Relaxed structures from a DFT study of the intrinsic stacking fault on (111) in a random fcc Cu0.75Pt0.25 alloy

They can include metastable forms and reference structures, such as a clean host or a free molecule. Learned potentials proposed many of the starting structures, and made any amorphous part.

The alloy (54 Cu and 18 Pt atoms), relaxed in r2SCAN:
72
Lattice="7.8291 -4.5202 0 0 9.0403 0 1.3049 0.7534 12.8063" pbc="T T T"
Cu 7.777 -1.54 1.046
Pt 2.6 2.923 1.016
Pt 1.19 5.275 1.035
Cu 6.521 5.27 1.028
Cu 5.249 -1.49 1.073
Cu 1.22 0.77 1.068
Cu 3.954 0.772 1.104
Cu 6.487 0.784 1.106
Cu 5.245 3.016 1.063
Cu 7.779 3.077 1.106
Cu 3.909 5.248 1.055
Pt 2.56 7.651 1.087
Cu 6.587 -0.722 3.131
Cu 7.87 -3.009 3.175
Cu 3.918 -0.71 3.172
Cu 2.589 1.46 3.187
Cu 5.257 1.497 3.175
Cu 7.771 1.531 3.211
Cu 1.285 3.734 3.187
Pt 3.971 3.737 3.191
Cu 6.573 3.783 3.195
Pt 5.311 6.073 3.181
Cu 1.26 8.35 3.242
Pt 2.582 6.056 3.255
Pt 5.247 -0.068 5.243
Cu 1.297 2.221 5.245
Cu 6.555 -2.309 5.286
Cu 2.584 0.004 5.317
Cu 7.861 -0.031 5.254
Cu 6.509 2.337 5.296
Cu 7.81 4.566 5.336
Pt 3.888 2.288 5.362
Cu 2.583 4.516 5.379
Cu 5.236 4.558 5.382
Pt 1.24 6.816 5.406
Cu 3.913 6.752 5.387
Pt 7.862 -1.599 7.34
Cu 5.198 -1.582 7.432
Pt 6.606 0.851 7.426
Cu 1.292 0.703 7.453
Pt 3.867 0.713 7.536
Cu 2.638 3.018 7.473
Cu 5.234 3.078 7.493
Cu 7.825 3.1 7.507
Cu 3.938 5.249 7.464
Cu 6.507 5.243 7.463
Cu 1.36 5.259 7.471
Cu 2.606 7.523 7.472
Cu 7.838 -3.092 9.587
Pt 6.483 -0.809 9.556
Cu 3.891 -0.732 9.641
Cu 2.633 1.469 9.65
Cu 5.217 1.539 9.606
Cu 7.843 1.562 9.595
Pt 1.362 3.678 9.62
Cu 3.965 3.735 9.597
Cu 6.527 3.762 9.57
Cu 5.242 5.938 9.573
Pt 2.65 6.064 9.591
Cu 1.321 8.331 9.577
Cu 1.313 0.811 11.736
Cu 3.884 0.815 11.741
Cu 2.598 2.987 11.744
Cu 5.205 3.031 11.685
Pt 7.855 3.103 11.734
Cu 1.31 5.238 11.724
Cu 3.892 5.2 11.715
Cu 6.523 5.265 11.722
Cu 2.599 7.586 11.727
Pt 5.187 -1.593 11.751
Cu 7.839 -1.55 11.765
Pt 6.525 0.77 11.779

The alloy (54 Cu and 18 Pt atoms), relaxed in r2SCAN:
72
Lattice="7.8282 -4.5196 0 0 9.0393 0 -1.3047 0.7533 12.8075" pbc="T T T"
Cu 2.556 1.518 1.041
Cu 3.905 3.737 1.033
Cu 5.233 -2.997 1.102
Cu 6.558 -0.793 1.113
Cu 1.298 -0.725 1.082
Pt 3.876 -0.745 1.083
Cu 0.023 1.534 1.081
Cu 5.229 1.508 1.053
Cu 1.308 3.697 1.129
Pt 6.554 3.818 1.077
Cu 0.005 6.007 1.093
Pt 2.579 5.964 1.084
Pt 3.828 2.296 3.14
Cu 6.561 -2.328 3.214
Pt 5.265 -0.114 3.235
Cu 0.038 0.032 3.242
Cu 2.557 -0.013 3.234
Cu 1.26 2.236 3.202
Pt 6.647 2.266 3.214
Cu 0.069 4.468 3.21
Cu 2.593 4.53 3.229
Cu 5.21 4.566 3.218
Cu 1.367 6.787 3.237
Cu 3.91 6.727 3.25
Cu 6.558 -3.737 5.333
Cu 1.261 0.75 5.332
Cu 0.001 2.926 5.286
Cu 2.579 3.014 5.296
Cu 1.37 5.282 5.284
Cu 3.93 5.303 5.312
Cu 2.593 7.514 5.308
Cu 5.229 -1.58 5.385
Pt 3.829 0.695 5.422
Pt 6.645 0.671 5.447
Pt 5.273 3.081 5.368
Cu 0.078 7.558 5.369
Cu 1.324 -0.699 7.437
Cu -0.026 1.492 7.426
Pt 1.249 3.724 7.393
Cu 5.248 -3.001 7.481
Cu 6.47 -0.833 7.513
Cu 3.94 -0.746 7.524
Cu 2.566 1.486 7.516
Cu 5.204 1.456 7.502
Pt 3.949 3.756 7.539
Cu 6.585 3.813 7.456
Cu 0.029 6.088 7.5
Pt 2.624 6.118 7.457
Cu 6.477 -2.265 9.615
Cu 3.922 -2.202 9.597
Cu 2.616 -0.007 9.559
Cu 5.19 -0.027 9.587
Pt 0.033 0.07 9.595
Cu 1.336 2.262 9.628
Cu 3.868 2.266 9.608
Pt 6.463 2.293 9.582
Pt -0.007 4.468 9.627
Cu 2.586 4.53 9.611
Cu 5.22 4.582 9.62
Cu 1.325 6.808 9.628
Cu 6.534 -3.729 11.742
Pt 3.849 0.767 11.677
Cu 2.56 3.031 11.734
Cu 1.295 5.266 11.744
Pt 3.876 5.32 11.686
Cu 2.551 7.547 11.702
Cu 5.22 -1.509 11.752
Pt 6.541 0.736 11.837
Cu 1.25 0.791 11.751
Cu 0 2.978 11.775
Cu 5.206 3.046 11.754
Cu -0.002 7.578 11.751

The alloy (54 Cu and 18 Pt atoms), relaxed in r2SCAN:
72
Lattice="7.8282 -4.5196 0 0 9.0393 0 0 -1.5065 12.7991" pbc="T T T"
Cu 6.532 -3.784 1.044
Pt 5.21 -1.507 1.018
Cu 3.827 0.797 1.05
Cu 2.601 -1.487 1.079
Cu 1.298 0.774 1.086
Cu 6.493 0.78 1.07
Cu 0.034 2.963 1.07
Cu 2.556 2.972 1.091
Cu 5.189 2.97 1.086
Pt 3.854 5.206 1.11
Cu 1.321 5.29 1.061
Pt 0.011 7.548 1.083
Pt 6.551 -2.376 3.207
Cu 3.877 -2.29 3.241
Cu 0.027 -0.049 3.242
Cu 2.553 0.013 3.196
Pt 5.122 0.068 3.183
Cu 1.35 2.226 3.205
Cu 3.877 2.298 3.186
Cu 6.519 2.303 3.216
Cu 5.214 4.455 3.236
Pt 0.109 4.563 3.166
Cu 1.355 6.819 3.238
Cu 2.655 4.506 3.256
Cu 2.574 -1.5 5.331
Cu 1.304 0.68 5.3
Cu 3.878 0.764 5.31
Cu 2.667 3.018 5.286
Cu 5.231 3.043 5.3
Cu 3.899 5.25 5.309
Cu 0.041 7.568 5.333
Cu 6.531 -3.833 5.384
Pt 5.14 -1.565 5.432
Pt 6.59 0.829 5.37
Pt 0.109 2.942 5.43
Cu 1.38 5.3 5.364
Cu 1.285 -0.768 7.431
Pt 2.564 1.457 7.405
Cu 2.636 6.078 7.431
Cu 7.782 -3.08 7.506
Cu 5.249 -3.011 7.525
Cu 3.879 -0.777 7.522
Cu 6.512 -0.806 7.508
Pt 5.262 1.5 7.529
Cu 1.334 3.821 7.491
Cu 6.559 3.781 7.47
Pt 3.931 3.854 7.46
Cu 0.07 6.078 7.455
Cu 7.796 -4.534 9.609
Cu 3.93 -2.279 9.56
Cu 6.493 -2.289 9.591
Cu 2.654 -0.004 9.641
Cu 5.176 0.021 9.603
Pt 7.777 0.032 9.577
Pt 1.308 2.202 9.637
Cu 3.905 2.262 9.616
Cu 6.547 2.314 9.602
Cu 2.638 4.539 9.626
Cu 5.245 4.552 9.595
Pt 1.359 6.839 9.601
Cu 6.543 -3.777 11.694
Pt 5.114 -1.455 11.664
Cu 6.5 0.771 11.75
Cu 2.615 3.008 11.744
Pt 5.233 3.01 11.68
Cu 1.339 5.298 11.743
Cu 3.871 5.277 11.689
Cu 0.015 7.556 11.744
Cu 2.552 -1.481 11.784
Cu 1.308 0.706 11.777
Cu 3.85 0.781 11.76
Pt 0.022 3.001 11.816

The alloy (54 Cu and 18 Pt atoms), relaxed in r2SCAN:
72
Lattice="7.8282 -4.5196 0 0 9.0393 0 1.3047 0.7533 12.8034" pbc="T T T"
Cu 3.821 0.767 1.047
Cu 5.174 2.992 1.034
Pt 7.829 3.066 0.998
Cu 7.873 -1.568 1.092
Pt 5.198 -1.51 1.056
Cu 1.307 0.775 1.07
Cu 6.484 0.774 1.063
Cu 2.577 2.959 1.09
Cu 1.318 5.241 1.071
Pt 3.857 5.216 1.111
Cu 6.54 5.29 1.071
Cu 2.596 7.543 1.072
Cu 7.871 -3.069 3.206
Pt 6.554 -0.864 3.241
Cu 3.869 -0.775 3.224
Cu 2.565 1.481 3.188
Pt 5.119 1.532 3.17
Pt 7.899 1.491 3.163
Cu 1.351 3.695 3.195
Cu 3.885 3.775 3.235
Cu 6.504 3.811 3.17
Cu 2.656 6.022 3.237
Cu 5.211 5.979 3.229
Cu 1.35 8.311 3.167
Cu 5.186 -1.526 5.338
Cu 1.345 0.783 5.314
Cu 2.616 2.939 5.293
Cu 5.211 3.045 5.303
Pt 7.877 3.101 5.322
Cu 3.97 5.284 5.297
Cu 6.534 5.318 5.29
Cu 2.663 7.558 5.337
Cu 7.867 -1.567 5.392
Cu 3.865 0.744 5.35
Pt 6.466 0.722 5.447
Pt 1.411 5.211 5.403
Cu 3.932 -0.707 7.432
Cu 2.582 1.492 7.428
Pt 3.865 3.722 7.407
Cu 1.364 8.338 7.442
Cu 7.865 -2.993 7.468
Cu 6.555 -0.745 7.537
Cu 5.178 1.485 7.529
Cu 7.823 1.465 7.515
Cu 1.263 3.71 7.512
Pt 6.569 3.758 7.527
Cu 2.636 6.079 7.482
Pt 5.239 6.112 7.476
Cu 6.554 -2.217 9.602
Cu 5.235 -0.017 9.571
Cu 7.801 -0.022 9.597
Pt 2.661 0.063 9.591
Cu 1.272 2.26 9.607
Cu 3.953 2.261 9.639
Cu 6.483 2.276 9.607
Pt 2.622 4.472 9.646
Cu 5.218 4.521 9.62
Cu 7.854 4.581 9.597
Pt 1.265 6.815 9.569
Cu 3.949 6.805 9.63
Cu 5.178 -1.502 11.709
Cu 7.846 -1.507 11.713
Cu 1.319 0.809 11.718
Pt 6.421 0.801 11.684
Cu 5.155 3.034 11.748
Cu 7.798 3.028 11.723
Pt 6.545 5.275 11.682
Cu 2.65 7.551 11.731
Cu 3.856 0.776 11.772
Cu 2.618 2.977 11.788
Pt 1.318 5.26 11.822
Cu 3.923 5.267 11.758

The alloy (54 Cu and 18 Pt atoms), relaxed in r2SCAN:
72
Lattice="7.8282 -4.5196 0 0 9.0393 0 -1.3047 0.7533 12.8029" pbc="T T T"
Pt 5.178 -1.506 1.042
Cu 3.817 0.773 1.038
Cu 6.48 0.791 1.05
Cu 5.173 3.012 1.031
Pt -0.005 7.61 1.009
Cu 6.531 -3.733 1.081
Cu 1.301 0.782 1.084
Cu 0.046 2.958 1.078
Cu 2.574 2.965 1.092
Pt 3.839 5.226 1.128
Cu 1.298 5.256 1.084
Cu 2.578 7.549 1.083
Pt 5.104 1.558 3.132
Cu 3.841 -0.764 3.202
Pt 6.552 -0.84 3.168
Cu 1.316 -0.708 3.209
Cu 0.028 1.464 3.204
Cu 2.545 1.492 3.189
Cu 1.362 3.728 3.18
Cu 3.874 3.785 3.24
Cu 6.499 3.83 3.192
Cu 5.206 5.995 3.233
Pt 0.069 6.066 3.173
Cu 2.632 6.037 3.257
Cu 6.535 -2.309 5.34
Cu 0.03 0.046 5.315
Cu 2.559 -0.019 5.321
Cu 1.336 2.185 5.3
Cu 3.862 2.253 5.308
Cu 2.674 4.509 5.309
Cu 5.236 4.587 5.298
Cu 3.902 6.742 5.303
Cu 1.335 6.818 5.325
Pt 5.131 -0.065 5.39
Pt 6.518 2.368 5.395
Pt 0.093 4.462 5.35
Cu 5.267 -2.973 7.449
Cu 1.311 -0.726 7.435
Cu 2.641 1.428 7.445
Cu 0.004 1.477 7.437
Pt 4.033 3.733 7.445
Cu 6.521 -0.793 7.502
Cu 3.921 -0.746 7.52
Cu 5.211 1.433 7.49
Pt 1.357 3.643 7.51
Cu 6.596 3.843 7.463
Cu 0 6.02 7.488
Pt 2.635 6.101 7.482
Cu 6.505 -2.265 9.601
Cu 3.946 -2.223 9.601
Cu 2.63 -0.031 9.554
Cu 5.204 -0.034 9.577
Pt 0.056 0.052 9.616
Cu 3.878 2.265 9.568
Pt 6.479 2.286 9.56
Cu 2.655 4.506 9.624
Cu 5.242 4.582 9.589
Cu 1.335 6.788 9.632
Cu 1.371 2.223 9.679
Pt 0.038 4.455 9.661
Cu 6.532 -3.701 11.718
Cu 5.236 -1.501 11.705
Pt 3.816 0.8 11.662
Cu 5.188 3.035 11.715
Pt 3.936 5.288 11.692
Cu 0.026 7.548 11.741
Cu 2.556 7.538 11.701
Pt 6.539 0.743 11.813
Cu 1.246 0.771 11.793
Cu 0.013 2.972 11.798
Cu 2.556 3.039 11.753
Cu 1.316 5.266 11.768

The alloy (54 Cu and 18 Pt atoms), relaxed in r2SCAN:
72
Lattice="7.8282 -4.5196 0 0 9.0393 0 0 -1.5065 12.7993" pbc="T T T"
Cu 3.819 0.774 1.043
Cu 5.176 3.001 1.021
Pt 0.003 7.6 1.024
Cu 6.534 -3.743 1.075
Cu 2.588 -1.487 1.083
Pt 5.192 -1.503 1.058
Cu 1.305 0.776 1.082
Cu 6.505 0.78 1.064
Cu 0.051 2.947 1.094
Cu 2.576 2.965 1.079
Pt 3.845 5.225 1.108
Cu 1.316 5.251 1.073
Pt 5.122 1.551 3.127
Cu 5.212 -3.058 3.233
Pt 6.568 -0.857 3.203
Cu 3.854 -0.759 3.208
Cu 1.329 -0.713 3.216
Cu 0.028 1.445 3.207
Cu 2.554 1.493 3.182
Cu 1.368 3.721 3.187
Cu 3.886 3.78 3.214
Cu 6.509 3.822 3.185
Pt 0.11 6.044 3.181
Cu 2.652 6.04 3.24
Cu 3.894 -2.274 5.289
Cu 0.029 0.033 5.326
Cu 2.56 -0.003 5.316
Cu 1.306 2.174 5.273
Cu 3.879 2.275 5.278
Pt 6.576 2.338 5.336
Cu 2.671 4.533 5.274
Cu 5.23 4.553 5.294
Cu 6.523 -2.324 5.361
Pt 5.125 -0.055 5.399
Pt 0.118 4.439 5.413
Cu 1.375 6.813 5.351
Cu 2.628 -1.438 7.426
Cu 1.291 0.706 7.434
Pt 2.558 2.985 7.384
Pt 3.932 5.363 7.444
Cu 6.556 -3.758 7.465
Cu 7.789 -1.597 7.468
Cu 5.246 -1.481 7.517
Cu 3.886 0.742 7.493
Cu 6.529 0.73 7.467
Pt 5.27 3.008 7.519
Cu 1.322 5.341 7.47
Cu 0.066 7.562 7.46
Cu 7.788 -4.534 9.593
Cu 6.494 -2.292 9.58
Cu 3.947 -2.242 9.585
Cu 2.671 -0.014 9.617
Cu 5.193 0.046 9.565
Pt 7.796 0 9.565
Pt 1.329 2.156 9.631
Cu 3.919 2.249 9.608
Cu 6.541 2.279 9.606
Cu 2.645 4.516 9.621
Cu 5.215 4.565 9.618
Pt 1.358 6.838 9.614
Cu 6.535 -3.77 11.709
Pt 5.127 -1.447 11.68
Cu 3.853 0.775 11.731
Cu 6.511 0.769 11.723
Cu 2.615 3.002 11.743
Pt 5.236 3.017 11.684
Cu 1.335 5.283 11.742
Cu 3.861 5.287 11.705
Cu 0.014 7.584 11.721
Cu 2.554 -1.482 11.786
Cu 1.308 0.702 11.791
Pt 0.022 2.982 11.821

The alloy (54 Cu and 18 Pt atoms), relaxed in r2SCAN:
72
Lattice="7.8282 -4.5196 0 0 9.0393 0 1.3047 0.7533 12.7999" pbc="T T T"
Cu 5.18 2.987 1.021
Pt 7.832 3.082 1.012
Pt 5.182 -1.515 1.094
Cu 7.88 -1.547 1.083
Cu 1.299 0.786 1.054
Cu 3.805 0.764 1.054
Cu 6.514 0.771 1.067
Cu 2.576 2.966 1.065
Pt 3.856 5.212 1.126
Cu 1.332 5.26 1.07
Cu 6.536 5.293 1.083
Cu 2.588 7.553 1.071
Pt 5.12 1.54 3.13
Cu 7.861 -3.075 3.189
Pt 6.574 -0.862 3.217
Cu 3.85 -0.763 3.221
Cu 2.548 1.495 3.169
Pt 7.939 1.525 3.175
Cu 1.371 3.724 3.18
Cu 3.887 3.77 3.222
Cu 6.509 3.81 3.184
Cu 2.656 6.041 3.243
Cu 1.329 8.328 3.202
Cu 5.216 5.973 3.252
Cu 2.562 -0.004 5.308
Cu 1.303 2.178 5.264
Cu 3.876 2.251 5.277
Pt 6.577 2.329 5.341
Cu 2.674 4.53 5.272
Cu 5.232 4.544 5.302
Cu 7.856 4.553 5.299
Cu 1.38 6.809 5.339
Cu 3.895 6.757 5.304
Cu 6.533 -2.328 5.369
Pt 5.128 -0.067 5.412
Pt 7.953 -0.074 5.416
Cu 1.279 0.74 7.391
Pt 2.561 2.961 7.369
Cu 7.899 3.07 7.418
Cu 2.636 7.58 7.42
Cu 7.782 -1.573 7.485
Cu 5.241 -1.506 7.524
Cu 3.873 0.716 7.516
Cu 6.504 0.686 7.476
Pt 5.252 2.984 7.515
Cu 1.347 5.334 7.47
Cu 6.553 5.281 7.453
Pt 3.934 5.352 7.452
Pt 7.773 1.538 9.514
Cu 7.794 -3.007 9.557
Cu 3.952 -0.753 9.609
Cu 6.483 -0.787 9.597
Cu 2.67 1.529 9.61
Cu 5.167 1.495 9.609
Pt 1.31 3.71 9.609
Cu 3.93 3.787 9.637
Cu 6.507 3.813 9.582
Cu 5.223 6.048 9.595
Cu 2.656 6.059 9.621
Pt 1.37 8.369 9.56
Cu 5.165 -1.515 11.708
Cu 1.328 0.824 11.703
Cu 3.842 0.767 11.728
Pt 6.419 0.78 11.734
Cu 5.15 3.019 11.723
Cu 7.839 3.03 11.713
Cu 3.927 5.272 11.718
Pt 6.532 5.269 11.691
Cu 2.647 7.569 11.726
Cu 7.842 -1.507 11.76
Cu 2.633 3.001 11.766
Pt 1.359 5.292 11.797
